Relaxed point defects in ReTe2 (P-1)

Each is one defect in a periodic cell, named by the atoms that it adds and removes. Nearby atoms may have rearranged, and its site needn't be the most stable one. Unless it was free, the lattice is the bulk crystal's, which may come from another functional.

Li in place of one Re atom (LiRe15Te32, charge -4, atomic moments summing to 1.7 μB), loosely relaxed in r2SCAN+rVV10:
48
Lattice="1.7903 -7.8816 -7.273 -8.8251 -1.6169 -7.0138 8.7446 4.6643 -7.0186" pbc="T T T"
Te 0.935 -5.929 -16.362
Te -2.655 -5.665 -15.978
Te 0.804 0.661 -15.871
Te 6.18 -2.79 -15.753
Te -0.825 -2.783 -15.685
Te 2.511 -2.559 -15.485
Re -0.512 -5.155 -14.329
Re 2.379 -5.072 -14.285
Li -2.915 -7.575 -14.153
Re -2.438 -1.356 -14.098
Re 4.598 -1.354 -14.121
Re 2.859 1.024 -14.124
Re 0.573 -1.174 -14.04
Te -2.585 -3.901 -12.908
Te 4.475 -3.877 -12.927
Te 7.825 -3.65 -12.776
Te 0.886 2.435 -12.761
Te 0.808 -3.621 -12.651
Te -0.8 -6.97 -12.453
Te 2.645 -0.81 -12.317
Te -4.544 -6.774 -12.224
Te 6.092 -0.514 -12.083
Te -0.997 -0.483 -12.04
Te 2.681 -4.333 -9.282
Te -4.362 -4.339 -9.146
Te 6.189 1.914 -9.139
Te -0.97 -4.044 -8.959
Te 2.535 2.275 -8.845
Te 0.765 -7.263 -8.591
Te -6.194 -1.218 -8.603
Te 0.934 -1.153 -8.616
Te -2.724 -1.055 -8.474
Te 4.297 -0.964 -8.45
Re 2.796 -6.027 -7.259
Re 1.127 -3.608 -7.259
Re 4.077 -3.441 -7.247
Re -1.167 -5.878 -7.12
Re -2.891 -3.518 -7.11
Re 4.624 2.633 -7.123
Re 7.631 2.787 -7.091
Re -0.669 0.276 -7.049
Re 2.357 0.444 -7.01
Te -0.819 -2.225 -5.825
Te 2.545 -2.041 -5.63
Te 0.959 -5.429 -5.402
Te -4.437 -2.126 -5.413
Te 4.422 0.786 -5.297
Te 0.762 1.11 -4.998

Li in place of one Re atom (LiRe15Te32, charge -2), loosely relaxed in r2SCAN+rVV10:
48
Lattice="1.7903 -7.8816 -7.273 -8.8251 -1.6169 -7.0138 8.7446 4.6643 -7.0186" pbc="T T T"
Te 0.923 -5.932 -16.37
Te -2.635 -5.69 -15.935
Te 0.806 0.657 -15.865
Te 6.181 -2.794 -15.762
Te -0.81 -2.778 -15.672
Te 2.521 -2.564 -15.485
Re -5.979 -7.647 -14.254
Re -0.528 -5.177 -14.328
Re 2.373 -5.083 -14.301
Li -2.951 -7.549 -14.081
Re -2.437 -1.359 -14.1
Re 4.606 -1.344 -14.136
Re 2.88 1.059 -14.109
Re 0.58 -1.171 -14.041
Te -2.581 -3.902 -12.9
Te 4.47 -3.877 -12.942
Te 7.819 -3.651 -12.788
Te 0.817 -3.626 -12.656
Te 0.891 2.436 -12.733
Te -0.798 -6.969 -12.446
Te 2.657 -0.81 -12.326
Te -4.569 -6.741 -12.191
Te 6.106 -0.521 -12.099
Te -1.001 -0.489 -12.043
Te 2.692 -4.35 -9.284
Te -4.368 -4.325 -9.147
Te 6.199 1.915 -9.136
Te -0.967 -4.042 -8.977
Te 2.533 2.267 -8.851
Te 0.791 -7.26 -8.58
Te 0.918 -1.161 -8.628
Te -6.142 -1.204 -8.546
Te -2.765 -1.065 -8.501
Te 4.301 -0.968 -8.462
Re 1.117 -3.624 -7.275
Re 4.103 -3.453 -7.255
Re -1.159 -5.869 -7.144
Re -2.904 -3.49 -7.107
Re -0.719 0.272 -7.054
Re 4.621 2.629 -7.132
Re 7.64 2.786 -7.085
Re 2.346 0.43 -7.028
Te -0.817 -2.226 -5.82
Te 2.539 -2.045 -5.649
Te 0.943 -5.441 -5.425
Te -4.417 -2.126 -5.37
Te 4.412 0.789 -5.307
Te 0.764 1.096 -5.019

Li in place of one Re atom (LiRe15Te32, atomic moments summing to 1.6 μB), relaxed in r2SCAN+rVV10:
48
Lattice="1.7903 -7.8816 -7.273 -8.8251 -1.6169 -7.0138 8.7446 4.6643 -7.0186" pbc="T T T"
Te 0.904 -5.907 -16.337
Te -2.638 -5.571 -15.966
Te 0.798 0.629 -15.876
Te 6.185 -2.793 -15.753
Te -0.814 -2.783 -15.647
Te 2.52 -2.573 -15.473
Re -0.543 -5.199 -14.265
Re 2.369 -5.087 -14.279
Li -2.922 -7.512 -14.183
Re -2.438 -1.358 -14.085
Re 4.607 -1.349 -14.136
Re 2.885 1.051 -14.123
Re 0.588 -1.164 -14.025
Te -2.599 -3.889 -12.879
Te 4.472 -3.88 -12.939
Te 7.821 -3.649 -12.794
Te 0.889 2.448 -12.77
Te 0.811 -3.618 -12.65
Te -0.828 -7.011 -12.451
Te 2.663 -0.796 -12.317
Te -4.533 -6.769 -12.227
Te 6.095 -0.531 -12.098
Te -0.999 -0.484 -12.032
Te 2.694 -4.311 -9.31
Te -4.369 -4.345 -9.162
Te 6.2 1.917 -9.127
Te -0.965 -4.061 -8.998
Te 2.525 2.259 -8.833
Te 0.787 -7.257 -8.575
Te 0.907 -1.15 -8.618
Te -6.12 -1.216 -8.546
Te -2.751 -1.096 -8.509
Te 4.295 -0.953 -8.433
Re 2.853 -6.011 -7.285
Re 1.111 -3.627 -7.293
Re 4.088 -3.457 -7.244
Re -1.147 -5.861 -7.136
Re -2.896 -3.51 -7.127
Re 4.621 2.623 -7.126
Re 7.643 2.786 -7.081
Re -0.74 0.273 -7.038
Re 2.328 0.432 -7.005
Te -0.821 -2.243 -5.835
Te 2.516 -2.045 -5.647
Te 0.955 -5.432 -5.436
Te -4.399 -2.144 -5.415
Te 4.411 0.803 -5.286
Te 0.749 1.089 -4.992

Li in place of one Re atom (LiRe15Te32, charge -3, atomic moments summing to 2.6 μB), loosely relaxed in r2SCAN+rVV10:
48
Lattice="1.7903 -7.8816 -7.273 -8.8251 -1.6169 -7.0138 8.7446 4.6643 -7.0186" pbc="T T T"
Te 0.935 -5.924 -16.344
Te -2.672 -5.62 -15.985
Te 0.799 0.658 -15.879
Te 6.182 -2.793 -15.751
Te -0.829 -2.783 -15.683
Te 2.516 -2.565 -15.485
Re -0.513 -5.164 -14.302
Re 2.388 -5.079 -14.274
Li -2.89 -7.591 -14.203
Re -2.443 -1.356 -14.093
Re 4.605 -1.352 -14.123
Re 2.855 1.023 -14.131
Re 0.573 -1.174 -14.046
Te -2.586 -3.895 -12.895
Te 4.477 -3.872 -12.922
Te 7.826 -3.654 -12.777
Te 0.881 2.44 -12.77
Te 0.816 -3.612 -12.654
Te -0.814 -6.976 -12.454
Te 2.647 -0.809 -12.322
Te -4.494 -6.782 -12.242
Te 6.089 -0.515 -12.084
Te -0.995 -0.478 -12.045
Te 2.669 -4.322 -9.29
Te -4.364 -4.34 -9.149
Te 6.181 1.91 -9.138
Te -0.977 -4.046 -8.952
Te 2.535 2.264 -8.836
Te 0.767 -7.26 -8.596
Te -6.199 -1.22 -8.614
Te 0.925 -1.152 -8.607
Te -2.704 -1.064 -8.494
Te 4.294 -0.965 -8.448
Re 2.798 -6.013 -7.271
Re 1.112 -3.612 -7.259
Re 4.079 -3.462 -7.241
Re -1.153 -5.879 -7.115
Re -2.892 -3.517 -7.111
Re 4.622 2.632 -7.119
Re 7.626 2.788 -7.097
Re -0.673 0.276 -7.033
Re 2.357 0.435 -6.998
Te -0.826 -2.227 -5.814
Te 2.53 -2.032 -5.63
Te 0.954 -5.425 -5.402
Te -4.445 -2.133 -5.42
Te 4.427 0.8 -5.281
Te 0.77 1.106 -4.984

Li in place of one Re atom (LiRe15Te32, charge -1, atomic moments summing to 0.9 μB), loosely relaxed in r2SCAN+rVV10:
48
Lattice="1.7903 -7.8816 -7.273 -8.8251 -1.6169 -7.0138 8.7446 4.6643 -7.0186" pbc="T T T"
Te 0.905 -5.92 -16.344
Te -2.643 -5.607 -15.955
Te 0.803 0.652 -15.872
Te 6.189 -2.799 -15.758
Te -0.818 -2.783 -15.661
Te 2.524 -2.57 -15.486
Re -5.962 -7.63 -14.275
Re -0.539 -5.199 -14.278
Re 2.37 -5.088 -14.29
Li -2.935 -7.546 -14.144
Re -2.438 -1.356 -14.09
Re 4.613 -1.352 -14.137
Re 2.885 1.056 -14.116
Re 0.58 -1.17 -14.042
Te -2.591 -3.89 -12.879
Te 4.472 -3.879 -12.938
Te 7.822 -3.656 -12.786
Te 0.816 -3.609 -12.66
Te 0.894 2.446 -12.743
Te -0.83 -7.001 -12.457
Te 2.663 -0.809 -12.327
Te -4.518 -6.736 -12.209
Te 6.105 -0.532 -12.098
Te -0.994 -0.479 -12.043
Te 2.685 -4.326 -9.294
Te -4.367 -4.339 -9.152
Te 6.196 1.914 -9.132
Te -0.963 -4.06 -8.979
Te 2.527 2.264 -8.839
Te 0.798 -7.257 -8.585
Te -6.137 -1.213 -8.561
Te 0.909 -1.158 -8.621
Te -2.759 -1.096 -8.516
Te 4.297 -0.955 -8.456
Re 1.111 -3.625 -7.276
Re 4.09 -3.453 -7.244
Re -1.143 -5.876 -7.134
Re -2.897 -3.506 -7.113
Re 4.62 2.626 -7.129
Re 7.641 2.79 -7.089
Re -0.733 0.267 -7.045
Re 2.336 0.428 -7.013
Te -0.823 -2.236 -5.816
Te 2.519 -2.033 -5.642
Te 0.957 -5.442 -5.428
Te -4.404 -2.136 -5.394
Te 4.414 0.799 -5.292
Te 0.754 1.092 -5.004

Li in place of one Re atom (LiRe15Te32, charge +2), loosely relaxed in r2SCAN+rVV10:
48
Lattice="1.7903 -7.8816 -7.273 -8.8251 -1.6169 -7.0138 8.7446 4.6643 -7.0186" pbc="T T T"
Te 0.896 -5.895 -16.316
Te -2.657 -5.53 -15.948
Te 0.793 0.62 -15.893
Te 6.184 -2.787 -15.751
Te -0.812 -2.776 -15.638
Te 2.525 -2.581 -15.455
Re 2.371 -5.097 -14.259
Li -2.892 -7.502 -14.182
Re -0.549 -5.208 -14.227
Re -2.442 -1.356 -14.087
Re 4.609 -1.339 -14.143
Re 2.882 1.049 -14.13
Re 0.592 -1.154 -14.025
Te 4.473 -3.877 -12.952
Te -2.608 -3.886 -12.873
Te 7.821 -3.648 -12.806
Te 0.875 2.46 -12.806
Te 0.816 -3.614 -12.651
Te -0.828 -7.03 -12.432
Te 2.666 -0.784 -12.311
Te -4.535 -6.791 -12.231
Te 6.091 -0.545 -12.094
Te -1.001 -0.486 -12.032
Te 2.697 -4.294 -9.346
Te -4.363 -4.333 -9.169
Te 6.194 1.919 -9.134
Te -0.972 -4.06 -9.007
Te 2.521 2.248 -8.83
Te 0.779 -7.259 -8.574
Te 0.907 -1.141 -8.615
Te -6.098 -1.205 -8.528
Te -2.719 -1.103 -8.519
Te 4.29 -0.962 -8.398
Re 2.841 -5.997 -7.329
Re 1.12 -3.63 -7.319
Re 4.103 -3.518 -7.239
Re -1.142 -5.854 -7.138
Re -2.892 -3.507 -7.124
Re 4.619 2.619 -7.127
Re 7.641 2.781 -7.085
Re -0.749 0.272 -7.026
Re 2.323 0.43 -6.993
Te -0.814 -2.251 -5.848
Te 2.523 -2.047 -5.67
Te 0.962 -5.408 -5.436
Te -4.407 -2.168 -5.413
Te 4.413 0.817 -5.271
Te 0.755 1.075 -4.97

Li in place of one Re atom (LiRe15Te32, charge +1, atomic moments summing to 0.9 μB), relaxed in r2SCAN+rVV10:
48
Lattice="1.7903 -7.8816 -7.273 -8.8251 -1.6169 -7.0138 8.7446 4.6643 -7.0186" pbc="T T T"
Te 0.9 -5.899 -16.325
Te -2.631 -5.57 -15.967
Te 0.8 0.62 -15.88
Te 6.178 -2.783 -15.752
Te -0.812 -2.785 -15.639
Te 2.518 -2.578 -15.458
Re 2.37 -5.09 -14.265
Li -2.908 -7.503 -14.175
Re -0.543 -5.205 -14.243
Re -2.436 -1.356 -14.091
Re 4.598 -1.341 -14.138
Re 2.884 1.052 -14.116
Re 0.588 -1.163 -14.021
Te 4.474 -3.879 -12.951
Te -2.603 -3.886 -12.886
Te 7.821 -3.645 -12.806
Te 0.882 2.452 -12.793
Te 0.81 -3.624 -12.644
Te -0.814 -7.025 -12.433
Te 2.658 -0.786 -12.308
Te -4.553 -6.792 -12.241
Te 6.085 -0.537 -12.094
Te -1.002 -0.491 -12.03
Te 2.701 -4.297 -9.33
Te -4.374 -4.332 -9.162
Te 6.204 1.922 -9.132
Te -0.973 -4.057 -9.005
Te 2.521 2.257 -8.833
Te 0.778 -7.253 -8.559
Te 0.906 -1.143 -8.616
Te -6.103 -1.211 -8.536
Te -2.742 -1.092 -8.506
Te 4.296 -0.953 -8.415
Re 2.846 -6.008 -7.313
Re 1.112 -3.63 -7.311
Re 4.098 -3.469 -7.25
Re -1.156 -5.851 -7.138
Re -2.899 -3.508 -7.125
Re 4.622 2.621 -7.131
Re 7.645 2.78 -7.08
Re -0.738 0.276 -7.031
Re 2.329 0.434 -7.003
Te -0.817 -2.25 -5.848
Te 2.519 -2.056 -5.658
Te 0.957 -5.428 -5.449
Te -4.402 -2.155 -5.405
Te 4.414 0.807 -5.285
Te 0.759 1.082 -4.981

Li in place of one Re atom (LiRe15Te32, charge +2), loosely relaxed in HSE06:
48
Lattice="1.7903 -7.8816 -7.273 -8.8251 -1.6169 -7.0138 8.7446 4.6643 -7.0186" pbc="T T T"
Te 0.9 -5.898 -16.288
Te -2.664 -5.484 -15.915
Te 0.786 0.626 -15.859
Te 6.184 -2.8 -15.716
Te -0.803 -2.774 -15.603
Te 2.523 -2.575 -15.43
Re 2.367 -5.09 -14.263
Li -2.879 -7.474 -14.186
Re -0.547 -5.198 -14.231
Re -2.445 -1.362 -14.087
Re 4.612 -1.35 -14.138
Re 2.884 1.032 -14.126
Re 0.596 -1.15 -14.021
Te 4.473 -3.882 -12.977
Te -2.604 -3.879 -12.894
Te 7.813 -3.645 -12.836
Te 0.877 2.449 -12.842
Te 0.818 -3.601 -12.681
Te -0.801 -7.014 -12.468
Te -4.554 -6.773 -12.273
Te 2.677 -0.798 -12.335
Te -1.011 -0.482 -12.062
Te 6.088 -0.537 -12.123
Te 2.704 -4.301 -9.311
Te -4.361 -4.351 -9.136
Te 6.192 1.911 -9.103
Te -0.972 -4.062 -8.979
Te 2.515 2.254 -8.802
Te 0.906 -1.152 -8.592
Te 0.771 -7.261 -8.534
Te -6.083 -1.222 -8.467
Te -2.737 -1.12 -8.476
Te 4.282 -0.955 -8.375
Re 2.848 -6.012 -7.332
Re 1.123 -3.632 -7.319
Re 4.102 -3.504 -7.234
Re -1.143 -5.856 -7.139
Re -2.885 -3.522 -7.129
Re 4.617 2.615 -7.124
Re 7.634 2.781 -7.085
Re -0.745 0.268 -7.034
Re 2.317 0.431 -7
Te -0.81 -2.258 -5.878
Te 2.513 -2.034 -5.703
Te 0.961 -5.415 -5.477
Te -4.4 -2.178 -5.458
Te 4.413 0.809 -5.302
Te 0.75 1.087 -5.006

Li in place of one Re atom (LiRe15Te32, charge +1, atomic moments summing to 0.9 μB), loosely relaxed in HSE06:
48
Lattice="1.7903 -7.8816 -7.273 -8.8251 -1.6169 -7.0138 8.7446 4.6643 -7.0186" pbc="T T T"
Te 0.91 -5.901 -16.296
Te -2.629 -5.527 -15.942
Te 0.794 0.625 -15.844
Te 6.178 -2.796 -15.717
Te -0.807 -2.788 -15.601
Te 2.514 -2.574 -15.43
Re 2.37 -5.086 -14.267
Li -2.901 -7.466 -14.171
Re -0.541 -5.202 -14.246
Re -2.439 -1.357 -14.093
Re 4.602 -1.354 -14.132
Re 2.889 1.034 -14.114
Re 0.592 -1.156 -14.013
Te 4.474 -3.885 -12.973
Te -2.604 -3.88 -12.92
Te 7.814 -3.642 -12.833
Te 0.887 2.447 -12.831
Te 0.811 -3.612 -12.674
Te -0.789 -7.015 -12.471
Te -4.577 -6.769 -12.276
Te 2.67 -0.801 -12.33
Te -1.015 -0.485 -12.058
Te 6.084 -0.535 -12.122
Te 2.699 -4.297 -9.298
Te -4.368 -4.352 -9.132
Te 6.204 1.921 -9.104
Te -0.974 -4.061 -8.982
Te 2.518 2.262 -8.807
Te 0.907 -1.156 -8.591
Te 0.773 -7.26 -8.524
Te -6.084 -1.225 -8.473
Te -2.757 -1.114 -8.457
Te 4.291 -0.942 -8.397
Re 2.853 -6.017 -7.319
Re 1.106 -3.632 -7.308
Re 4.079 -3.44 -7.253
Re -1.154 -5.857 -7.14
Re -2.888 -3.529 -7.131
Re 4.62 2.618 -7.126
Re 7.639 2.782 -7.078
Re -0.733 0.271 -7.039
Re 2.324 0.435 -7.012
Te -0.817 -2.256 -5.877
Te 2.501 -2.042 -5.687
Te 0.957 -5.436 -5.484
Te -4.385 -2.164 -5.46
Te 4.414 0.797 -5.316
Te 0.756 1.086 -5.016

Li in place of one Re atom (LiRe15Te32, atomic moments summing to 1.6 μB), relaxed in HSE06:
48
Lattice="1.7903 -7.8816 -7.273 -8.8251 -1.6169 -7.0138 8.7446 4.6643 -7.0186" pbc="T T T"
Te 0.907 -5.915 -16.301
Te -2.631 -5.532 -15.937
Te 0.791 0.636 -15.845
Te 6.187 -2.804 -15.722
Te -0.81 -2.784 -15.612
Te 2.516 -2.57 -15.45
Re -0.538 -5.194 -14.254
Re 2.368 -5.081 -14.279
Li -2.916 -7.492 -14.186
Re -2.438 -1.359 -14.084
Re 4.608 -1.36 -14.137
Re 2.884 1.038 -14.121
Re 0.591 -1.157 -14.022
Te 4.474 -3.885 -12.963
Te -2.599 -3.884 -12.905
Te 7.817 -3.644 -12.821
Te 0.891 2.443 -12.794
Te 0.813 -3.602 -12.679
Te -0.812 -7.005 -12.484
Te -4.54 -6.748 -12.266
Te 2.673 -0.803 -12.34
Te -1.007 -0.474 -12.062
Te 6.09 -0.528 -12.131
Te 2.693 -4.319 -9.28
Te -4.369 -4.359 -9.134
Te 6.201 1.912 -9.097
Te -0.967 -4.063 -8.972
Te 2.522 2.264 -8.805
Te 0.783 -7.259 -8.55
Te 0.905 -1.162 -8.59
Te -6.109 -1.236 -8.502
Te -2.768 -1.112 -8.469
Te 4.29 -0.939 -8.41
Re 2.862 -6.022 -7.288
Re 1.108 -3.63 -7.292
Re 4.076 -3.435 -7.249
Re -1.145 -5.865 -7.138
Re -2.891 -3.525 -7.136
Re 4.62 2.621 -7.121
Re 7.639 2.791 -7.081
Re -0.738 0.267 -7.038
Re 2.322 0.435 -7.009
Te -0.821 -2.253 -5.863
Te 2.503 -2.031 -5.674
Te 0.959 -5.443 -5.473
Te -4.39 -2.161 -5.458
Te 4.413 0.796 -5.314
Te 0.746 1.1 -5.023

Li in place of one Re atom (LiRe15Te32, charge -1, atomic moments summing to 0.9 μB), relaxed in HSE06:
48
Lattice="1.7903 -7.8816 -7.273 -8.8251 -1.6169 -7.0138 8.7446 4.6643 -7.0186" pbc="T T T"
Te 0.907 -5.926 -16.308
Te -2.64 -5.562 -15.93
Te 0.798 0.651 -15.844
Te 6.191 -2.809 -15.726
Te -0.815 -2.784 -15.626
Te 2.523 -2.566 -15.463
Re -5.951 -7.642 -14.276
Re -0.539 -5.195 -14.266
Re 2.369 -5.08 -14.29
Li -2.927 -7.539 -14.157
Re -2.436 -1.36 -14.086
Re 4.614 -1.362 -14.135
Re 2.881 1.041 -14.117
Re 0.586 -1.166 -14.039
Te 4.475 -3.884 -12.961
Te -2.594 -3.888 -12.903
Te 7.821 -3.649 -12.818
Te 0.898 2.437 -12.768
Te 0.818 -3.594 -12.689
Te -0.822 -6.998 -12.493
Te 2.672 -0.811 -12.348
Te -4.522 -6.716 -12.247
Te -0.998 -0.47 -12.07
Te 6.101 -0.526 -12.13
Te 2.688 -4.338 -9.263
Te -4.366 -4.355 -9.125
Te 6.202 1.905 -9.101
Te -0.967 -4.06 -8.954
Te 2.524 2.268 -8.809
Te 0.798 -7.257 -8.559
Te 0.905 -1.164 -8.59
Te -6.126 -1.232 -8.524
Te -2.771 -1.111 -8.492
Te 4.29 -0.939 -8.426
Re 1.111 -3.627 -7.277
Re 4.077 -3.429 -7.248
Re -1.139 -5.875 -7.137
Re -2.896 -3.518 -7.122
Re 4.621 2.622 -7.126
Re 7.64 2.793 -7.088
Re -0.73 0.262 -7.043
Re 2.328 0.435 -7.012
Te -0.824 -2.246 -5.85
Te 2.505 -2.02 -5.669
Te 0.962 -5.45 -5.466
Te -4.399 -2.158 -5.419
Te 4.417 0.794 -5.321
Te 0.744 1.108 -5.032

Li in place of one Re atom (LiRe15Te32, charge -2), relaxed in HSE06:
48
Lattice="1.7903 -7.8816 -7.273 -8.8251 -1.6169 -7.0138 8.7446 4.6643 -7.0186" pbc="T T T"
Te 0.93 -5.939 -16.337
Te -2.626 -5.673 -15.89
Te 0.799 0.661 -15.837
Te 6.182 -2.803 -15.73
Te -0.806 -2.775 -15.646
Te 2.519 -2.559 -15.463
Re -5.975 -7.656 -14.256
Re -0.526 -5.172 -14.324
Re 2.374 -5.074 -14.304
Li -2.952 -7.551 -14.059
Re -2.432 -1.363 -14.099
Re 4.607 -1.351 -14.135
Re 2.876 1.048 -14.111
Re 0.585 -1.167 -14.04
Te 4.472 -3.88 -12.968
Te -2.58 -3.905 -12.926
Te 7.817 -3.644 -12.818
Te 0.893 2.432 -12.76
Te 0.817 -3.615 -12.685
Te -0.781 -6.963 -12.477
Te 2.664 -0.81 -12.351
Te -4.595 -6.721 -12.219
Te -1.004 -0.478 -12.074
Te 6.101 -0.515 -12.133
Te 2.691 -4.357 -9.254
Te -4.366 -4.336 -9.119
Te 6.2 1.908 -9.105
Te -0.972 -4.042 -8.952
Te 2.531 2.273 -8.822
Te 0.788 -7.258 -8.557
Te 0.916 -1.168 -8.597
Te -6.143 -1.215 -8.51
Te -2.777 -1.069 -8.467
Te 4.297 -0.957 -8.437
Re 1.113 -3.628 -7.275
Re 4.097 -3.436 -7.263
Re -1.157 -5.87 -7.147
Re -2.901 -3.5 -7.115
Re -0.712 0.269 -7.053
Re 4.623 2.626 -7.129
Re 7.637 2.792 -7.087
Re 2.343 0.434 -7.031
Te -0.817 -2.235 -5.851
Te 2.533 -2.038 -5.684
Te 0.948 -5.452 -5.461
Te -4.41 -2.145 -5.397
Te 4.418 0.78 -5.339
Te 0.762 1.111 -5.051

Li in place of one Re atom (LiRe15Te32, charge -3, atomic moments summing to 0.8 μB), relaxed in HSE06:
48
Lattice="1.7903 -7.8816 -7.273 -8.8251 -1.6169 -7.0138 8.7446 4.6643 -7.0186" pbc="T T T"
Te 0.936 -5.94 -16.326
Te -2.654 -5.619 -15.946
Te 0.793 0.657 -15.843
Te -0.828 -2.784 -15.653
Te 6.185 -2.808 -15.73
Te 2.51 -2.564 -15.457
Re -5.972 -7.66 -14.263
Re -0.51 -5.149 -14.324
Re 2.385 -5.079 -14.291
Li -2.9 -7.513 -14.107
Re -2.439 -1.353 -14.103
Re 4.607 -1.368 -14.132
Re 2.877 1.023 -14.132
Re 0.577 -1.166 -14.042
Te 4.474 -3.885 -12.953
Te -2.586 -3.892 -12.942
Te 7.818 -3.649 -12.807
Te 0.907 2.423 -12.774
Te 0.819 -3.613 -12.682
Te -0.79 -6.925 -12.446
Te 2.661 -0.812 -12.356
Te -4.573 -6.712 -12.244
Te -1.007 -0.477 -12.076
Te 6.092 -0.516 -12.128
Te 2.674 -4.339 -9.242
Te -4.359 -4.363 -9.13
Te 6.195 1.92 -9.106
Te -0.97 -4.065 -8.95
Te 2.533 2.271 -8.823
Te 0.79 -7.258 -8.557
Te 0.914 -1.17 -8.584
Te -6.128 -1.221 -8.509
Te -2.776 -1.085 -8.452
Te 4.295 -0.951 -8.434
Re 1.1 -3.629 -7.253
Re 4.059 -3.401 -7.253
Re -1.158 -5.885 -7.134
Re -2.895 -3.527 -7.126
Re 4.621 2.631 -7.123
Re 7.634 2.795 -7.087
Re -0.712 0.266 -7.041
Re 2.345 0.437 -7.03
Te -0.835 -2.237 -5.847
Te 2.515 -2.03 -5.663
Te 0.963 -5.467 -5.453
Te -4.418 -2.132 -5.441
Te 4.415 0.779 -5.338
Te 0.762 1.095 -5.043

Li in place of one Re atom (LiRe15Te32, charge -4, atomic moments summing to 1.7 μB), loosely relaxed in HSE06:
48
Lattice="1.7903 -7.8816 -7.273 -8.8251 -1.6169 -7.0138 8.7446 4.6643 -7.0186" pbc="T T T"
Te 0.952 -5.936 -16.326
Te -2.647 -5.641 -15.948
Te 0.797 0.66 -15.839
Te -0.822 -2.782 -15.662
Te 6.176 -2.798 -15.715
Te 2.513 -2.558 -15.457
Re -0.503 -5.147 -14.328
Re 2.396 -5.067 -14.283
Li -2.913 -7.584 -14.156
Re -2.434 -1.359 -14.101
Re 4.597 -1.362 -14.115
Re 2.847 1.009 -14.127
Re 0.576 -1.173 -14.038
Te -2.583 -3.904 -12.944
Te 4.482 -3.879 -12.945
Te 7.825 -3.645 -12.805
Te 0.883 2.432 -12.79
Te 0.814 -3.615 -12.678
Te -0.781 -6.966 -12.492
Te -4.558 -6.755 -12.26
Te 2.65 -0.812 -12.34
Te -1.004 -0.472 -12.074
Te 6.086 -0.507 -12.111
Te 2.672 -4.332 -9.254
Te -4.364 -4.349 -9.112
Te 6.187 1.908 -9.108
Te -0.982 -4.044 -8.931
Te 2.539 2.28 -8.814
Te 0.755 -7.259 -8.57
Te -6.208 -1.232 -8.574
Te 0.941 -1.161 -8.582
Te -2.712 -1.054 -8.434
Te 4.297 -0.956 -8.431
Re 2.787 -6.027 -7.261
Re 1.108 -3.614 -7.256
Re 4.06 -3.417 -7.256
Re -1.169 -5.879 -7.12
Re -2.891 -3.526 -7.112
Re 4.626 2.629 -7.115
Re 7.626 2.792 -7.096
Re -0.649 0.276 -7.045
Re 2.364 0.447 -7.016
Te -0.822 -2.228 -5.849
Te 2.533 -2.035 -5.66
Te 0.956 -5.439 -5.433
Te -4.442 -2.142 -5.448
Te 4.431 0.776 -5.325
Te 0.777 1.116 -5.028
